Relaxed structures: Rh(001) on CaSnO3(001) (orthorhombic perovskite structure)

The metal film is strained to fit the substrate, and the learned potential PET-MAD placed it. DFT then relaxed the substrate's upper half and the film's two nearest planes, with the rest of the film rigid.

The interface (8 Ca, 24 O, 24 Rh and 8 Sn atoms), relaxed in r2SCAN+rVV10:
64
Lattice="5.6703 0 0 0 7.8699 0 0 0 28.4347" pbc="T T F"
O 4.706 0.076 5.5
O 4.706 3.852 5.5
O 2.537 5.899 5.722
Ca 0.145 5.899 5.983
Ca 0.12 1.964 6.239
Sn 3.008 4.014 6.45
O 2.511 1.964 6.548
Sn 3.007 7.784 6.45
O 1.186 4.285 7.424
O 1.185 7.514 7.425
O 3.879 4.288 8.237
O 3.878 7.513 8.238
O 5.418 1.965 8.521
Sn 0.018 0.006 9.113
Sn 0.017 3.926 9.112
Ca 3.108 1.966 9.19
Ca 2.519 5.899 9.153
O 0.235 5.901 9.661
O 1.697 0.428 10.229
O 1.697 3.507 10.229
O 4.566 0.435 10.809
O 4.566 3.497 10.808
O 3.101 5.9 11.361
Ca 0.339 1.966 11.781
Sn 2.884 0.001 11.895
Sn 2.884 3.93 11.896
Ca 5.431 5.899 11.977
O 2.646 1.965 12.429
O 1.202 4.387 12.996
O 1.202 7.411 12.995
O 4.108 4.353 13.547
O 4.109 7.445 13.546
O 5.534 1.964 14.019
Ca 2.63 5.9 14.463
Ca 3.244 1.965 14.598
Sn 0.103 0.048 14.727
Sn 0.103 3.881 14.728
O 2.05 0.229 15.41
O 2.05 3.701 15.413
O 0.299 5.899 15.351
Rh 4.872 5.892 17.204
Rh 2.067 0.631 17.326
Rh 4.93 0.639 17.268
Rh 2.067 3.282 17.326
Rh 4.931 3.275 17.267
Rh 2.092 5.891 17.402
Rh 0.647 1.956 19.101
Rh 3.483 1.957 19.105
Rh 0.642 4.579 19.138
Rh 3.544 4.581 19.092
Rh 0.643 7.204 19.137
Rh 3.542 7.202 19.092
Rh 2.075 0.645 20.97
Rh 4.91 0.645 20.97
Rh 2.075 3.268 20.97
Rh 4.91 3.268 20.97
Rh 2.075 5.891 20.97
Rh 4.91 5.891 20.97
Rh 0.657 1.956 22.864
Rh 3.492 1.956 22.864
Rh 0.657 4.58 22.864
Rh 3.492 4.58 22.864
Rh 0.657 7.203 22.864
Rh 3.492 7.203 22.864

The substrate's slab alone (8 Ca, 24 O and 8 Sn atoms), relaxed in r2SCAN+rVV10:
40
Lattice="5.6703 0 0 0 7.8699 0 0 0 28.4347" pbc="T T F"
O 4.706 0.076 5.5
O 4.706 3.852 5.5
O 2.537 5.899 5.723
Ca 0.145 5.899 5.983
Ca 0.12 1.964 6.239
Sn 3.008 4.014 6.45
O 2.511 1.964 6.548
Sn 3.007 7.784 6.45
O 1.186 4.285 7.424
O 1.185 7.514 7.425
O 3.879 4.288 8.237
O 3.878 7.513 8.238
O 5.418 1.965 8.521
Sn 0.018 0.006 9.113
Sn 0.017 3.926 9.112
Ca 3.108 1.966 9.19
Ca 2.519 5.899 9.153
O 0.235 5.901 9.661
O 1.697 0.428 10.229
O 1.697 3.507 10.229
O 4.533 0.441 10.815
O 4.533 3.491 10.815
O 3.076 5.901 11.375
Ca 0.279 1.966 11.85
Sn 2.857 0.008 11.928
Sn 2.857 3.925 11.928
Ca 5.359 5.901 11.89
O 2.583 1.966 12.524
O 1.049 4.291 12.805
O 1.049 7.511 12.804
O 4.028 4.288 13.614
O 4.027 7.514 13.615
O 5.349 1.966 14.498
Sn 0.178 4.016 14.592
Sn 0.178 7.786 14.591
Ca 2.961 1.966 14.803
Ca 2.986 5.901 15.055
O 5.378 5.901 15.319
O 1.878 0.078 15.54
O 1.878 3.855 15.54

The strained film alone (24 Rh atoms), relaxed in r2SCAN+rVV10:
24
Lattice="5.6703 0 0 0 7.8699 0 0 0 28.4347" pbc="T T F"
Rh 1.67 0.799 17.94
Rh 4.505 0.799 17.94
Rh 1.67 3.423 17.94
Rh 4.505 3.423 17.94
Rh 1.67 6.046 17.94
Rh 4.505 6.046 17.94
Rh 0.248 2.112 19.724
Rh 3.083 2.112 19.724
Rh 0.248 4.736 19.724
Rh 3.083 4.736 19.724
Rh 0.248 7.359 19.724
Rh 3.083 7.359 19.724
Rh 1.665 0.801 21.575
Rh 4.5 0.801 21.575
Rh 1.665 3.424 21.575
Rh 4.5 3.424 21.575
Rh 1.665 6.047 21.575
Rh 4.5 6.047 21.575
Rh 0.247 2.112 23.47
Rh 3.083 2.112 23.47
Rh 0.247 4.736 23.47
Rh 3.083 4.736 23.47
Rh 0.247 7.359 23.47
Rh 3.083 7.359 23.47
